Relaxed crystal structures

Y3Ni2Ga9 (Immm), relaxed in r2SCAN:
{"group": "Immm", "cell": {"a": 4.128, "b": 9.762, "c": 12.067}, "sites": [["Y", "2a", 0, 0, 0], ["Y", "4i", 0, 0, 0.3194], ["Ni", "4h", 0, 0.2222, 0.5], ["Ga", "2d", 0.5, 0, 0.5], ["Ga", "8l", 0, 0.2799, 0.1237], ["Ga", "8l", 0, 0.3691, 0.3381]]}

YNiGa5 (P4/mmm), relaxed in r2SCAN:
{"group": "P4/mmm", "cell": {"a": 4.227, "c": 6.74}, "sites": [["Y", "1a", 0, 0, 0], ["Ni", "1b", 0, 0, 0.5], ["Ga", "1c", 0.5, 0.5, 0], ["Ga", "4i", 0, 0.5, 0.3091]]}

SmCoGa4 (Cmcm), relaxed in r2SCAN:
{"group": "Cmcm", "cell": {"a": 4.093, "b": 15.63, "c": 6.424}, "sites": [["Sm", "4c", 0, 0.3837, 0.25], ["Co", "4c", 0, 0.7229, 0.25], ["Ga", "4a", 0, 0, 0], ["Ga", "4c", 0, 0.5761, 0.25], ["Ga", "8f", 0, 0.1905, 0.052]]}

InGa2As3 (Cc), relaxed in r2SCAN:
{"group": "Cc", "cell": {"a": 7.113, "b": 12.341, "c": 7.102, "beta": 109.26}, "sites": [["In", "4a", 0, 0.086, 0], ["Ga", "4a", 0.0004, 0.4169, 0.0001], ["Ga", "4a", 0.4992, 0.246, -0.0004], ["As", "4a", 0.364, 0.4072, 0.1105], ["As", "4a", 0.3676, 0.24, 0.6303], ["As", "4a", 0.3917, 0.0818, 0.1321]]}

HfCoGa5 (P4/mmm), relaxed in r2SCAN:
{"group": "P4/mmm", "cell": {"a": 4.097, "c": 6.529}, "sites": [["Hf", "1a", 0, 0, 0], ["Co", "1b", 0, 0, 0.5], ["Ga", "1c", 0.5, 0.5, 0], ["Ga", "4i", 0, 0.5, 0.3035]]}
